Relaxed crystal structures

Ho2C2Te (C2/c), relaxed in r2SCAN:
{"group": "C2/c", "cell": {"a": 14.027, "b": 4.102, "c": 7.005, "beta": 101.91}, "sites": [["Ho", "8f", 0.1535, 0.1782, 0.1382], ["C", "8f", 0.2303, 0.3741, 0.538], ["Te", "4e", 0, 0.7062, 0.25]]}

Ho2C2Te (C2/m), relaxed in r2SCAN:
{"group": "C2/m", "cell": {"a": 7.302, "b": 3.857, "c": 8.163, "beta": 122.09}, "sites": [["Ho", "4i", 0.479, 0, 0.1948], ["C", "4i", 0.1069, 0, 0.0447], ["Te", "2c", 0, 0, 0.5]]}

Y2CS (P63/mmc), relaxed in r2SCAN:
{"group": "P6_3/mmc", "cell": {"a": 3.712, "c": 12.898}, "sites": [["Y", "4f", "1/3", "2/3", 0.6039], ["C", "2a", 0, 0, 0], ["S", "2c", "1/3", "2/3", 0.25]]}
